Relaxed structures: Pb(111) on Al-ended Ta2AlC(0001) (211 MAX structure)

The metal film is strained to fit the substrate, and the learned potential PET-MAD placed it. DFT then relaxed the substrate's upper half and the film's two nearest planes, with the rest of the film rigid.

The substrate's slab alone (18 Al, 18 C and 36 Ta atoms), relaxed in r2SCAN+rVV10:
72
Lattice="9.206 0 0 4.603 7.9726 0 0 0 34.2709" pbc="T T F"
Ta 3.071 1.773 5.5
Ta 6.14 1.773 5.5
Ta 9.209 1.773 5.5
Ta 4.606 4.43 5.5
Ta 7.674 4.43 5.5
Ta 10.743 4.43 5.5
Ta 6.14 7.088 5.5
Ta 9.209 7.088 5.5
Ta 12.277 7.088 5.5
C 0.002 0.001 6.7
C 3.071 0.001 6.7
C 6.139 0.001 6.7
C 1.536 2.658 6.7
C 4.605 2.658 6.7
C 7.674 2.658 6.7
C 3.071 5.316 6.7
C 6.139 5.316 6.7
C 9.208 5.316 6.7
Ta 1.536 0.886 7.965
Ta 4.605 0.886 7.965
Ta 7.673 0.886 7.965
Ta 3.07 3.544 7.965
Ta 6.139 3.544 7.965
Ta 9.208 3.544 7.965
Ta 4.605 6.201 7.965
Ta 7.673 6.201 7.965
Ta 10.742 6.201 7.965
Al 3.069 1.772 10.207
Al 6.137 1.772 10.207
Al 9.206 1.772 10.207
Al 4.603 4.429 10.207
Al 7.672 4.429 10.207
Al 10.74 4.429 10.207
Al 6.137 7.087 10.207
Al 9.206 7.087 10.207
Al 12.275 7.087 10.207
Ta 1.536 0.885 12.42
Ta 4.609 0.888 12.427
Ta 7.67 0.89 12.427
Ta 3.075 3.541 12.422
Ta 6.138 3.54 12.427
Ta 9.202 3.542 12.422
Ta 4.606 6.203 12.42
Ta 7.671 6.203 12.42
Ta 10.742 6.208 12.422
C 0 0.002 13.679
C 3.071 0.002 13.679
C 6.14 0.009 13.691
C 1.536 2.657 13.671
C 4.61 2.654 13.691
C 7.667 2.656 13.691
C 3.072 5.318 13.671
C 6.139 5.315 13.678
C 9.206 5.317 13.671
Ta 3.066 1.775 14.933
Ta 9.212 1.775 14.931
Ta 4.601 4.434 14.931
Ta 7.677 4.434 14.933
Ta 10.742 4.431 14.915
Ta 6.139 7.088 14.926
Ta 9.207 7.084 14.931
Ta 12.277 7.083 14.933
Ta 6.139 1.773 14.971
Al 3.052 3.559 17.14
Al 9.23 3.557 17.14
Al 10.741 6.179 17.14
Al 1.53 0.861 17.162
Al 4.545 0.854 17.17
Al 7.732 0.855 17.171
Al 6.137 3.613 17.17
Al 4.63 6.21 17.163
Al 7.654 6.22 17.163

The strained film alone (28 Pb atoms), relaxed in r2SCAN+rVV10:
28
Lattice="9.206 0 0 4.603 7.9726 0 0 0 34.2709" pbc="T T F"
Pb 2.857 0.6 19.978
Pb 6.048 1.77 19.989
Pb 9.42 2.897 19.988
Pb 3.446 4.047 20.003
Pb 6.79 5.156 19.979
Pb 10.031 6.281 19.965
Pb 13.3 7.476 20.03
Pb 4.751 0.24 22.731
Pb 8.054 1.349 22.744
Pb 5.438 3.643 22.743
Pb 8.714 4.792 22.74
Pb 12.006 5.917 22.747
Pb 6.085 7.059 22.748
Pb 2.124 2.505 22.757
Pb 0.829 0.991 25.695
Pb 4.116 2.13 25.695
Pb 7.404 3.268 25.695
Pb 10.692 4.407 25.695
Pb 4.774 5.546 25.695
Pb 8.062 6.685 25.695
Pb 11.35 7.824 25.695
Pb 2.801 0.611 28.555
Pb 6.089 1.75 28.555
Pb 9.377 2.889 28.555
Pb 3.459 4.028 28.555
Pb 6.747 5.167 28.555
Pb 10.035 6.306 28.555
Pb 13.322 7.445 28.555

The substrate's slab alone (18 Al, 18 C and 36 Ta atoms), relaxed in r2SCAN+rVV10:
72
Lattice="9.206 0 0 4.603 7.9726 0 0 0 34.2709" pbc="T T F"
Ta 3.071 1.773 5.5
Ta 6.14 1.773 5.5
Ta 9.209 1.773 5.5
Ta 4.606 4.43 5.5
Ta 7.674 4.43 5.5
Ta 10.743 4.43 5.5
Ta 6.14 7.088 5.5
Ta 9.209 7.088 5.5
Ta 12.277 7.088 5.5
C 0.002 0.001 6.7
C 3.071 0.001 6.7
C 6.139 0.001 6.7
C 1.536 2.658 6.7
C 4.605 2.658 6.7
C 7.674 2.658 6.7
C 3.071 5.316 6.7
C 6.139 5.316 6.7
C 9.208 5.316 6.7
Ta 1.536 0.886 7.965
Ta 4.605 0.886 7.965
Ta 7.673 0.886 7.965
Ta 3.07 3.544 7.965
Ta 6.139 3.544 7.965
Ta 9.208 3.544 7.965
Ta 4.605 6.201 7.965
Ta 7.673 6.201 7.965
Ta 10.742 6.201 7.965
Al 3.069 1.772 10.207
Al 6.137 1.772 10.207
Al 9.206 1.772 10.207
Al 4.603 4.429 10.207
Al 7.672 4.429 10.207
Al 10.74 4.429 10.207
Al 6.137 7.087 10.207
Al 9.206 7.087 10.207
Al 12.275 7.087 10.207
Ta 1.534 0.886 12.427
Ta 4.603 0.886 12.427
Ta 7.672 0.886 12.427
Ta 3.069 3.543 12.427
Ta 6.137 3.543 12.427
Ta 9.206 3.543 12.427
Ta 4.603 6.201 12.427
Ta 7.672 6.201 12.427
Ta 10.74 6.201 12.427
C 4.6 2.656 13.688
C 7.669 2.656 13.688
C 10.737 2.656 13.688
C 6.134 5.314 13.688
C 9.203 5.314 13.688
C 12.272 5.314 13.688
C 7.669 7.971 13.688
C 10.737 7.971 13.688
C 13.806 7.971 13.688
Ta 3.063 1.768 14.944
Ta 6.132 1.768 14.944
Ta 9.2 1.768 14.944
Ta 4.597 4.426 14.944
Ta 7.666 4.426 14.944
Ta 10.735 4.426 14.944
Ta 6.132 7.084 14.944
Ta 9.2 7.084 14.944
Ta 12.269 7.084 14.944
Al 1.532 0.884 17.164
Al 4.6 0.884 17.164
Al 7.669 0.884 17.164
Al 3.066 3.542 17.164
Al 6.135 3.542 17.164
Al 9.203 3.542 17.164
Al 4.6 6.2 17.164
Al 7.669 6.2 17.164
Al 10.738 6.2 17.164

The strained film alone (28 Pb atoms), relaxed in r2SCAN+rVV10:
28
Lattice="9.206 0 0 4.603 7.9726 0 0 0 34.2709" pbc="T T F"
Pb 2.805 0.611 19.386
Pb 6.093 1.75 19.386
Pb 9.381 2.889 19.386
Pb 3.463 4.028 19.386
Pb 6.751 5.167 19.386
Pb 10.039 6.306 19.386
Pb 13.326 7.445 19.386
Pb 4.778 0.23 22.136
Pb 8.066 1.369 22.136
Pb 2.148 2.508 22.136
Pb 5.436 3.647 22.136
Pb 8.724 4.785 22.136
Pb 12.012 5.925 22.136
Pb 6.093 7.063 22.136
Pb 0.833 0.991 25.097
Pb 4.121 2.13 25.097
Pb 7.408 3.269 25.097
Pb 10.696 4.408 25.097
Pb 4.778 5.547 25.097
Pb 8.066 6.686 25.097
Pb 11.354 7.825 25.097
Pb 2.805 0.611 27.957
Pb 6.093 1.75 27.957
Pb 9.381 2.889 27.957
Pb 3.463 4.028 27.957
Pb 6.751 5.167 27.957
Pb 10.039 6.306 27.957
Pb 13.327 7.445 27.957
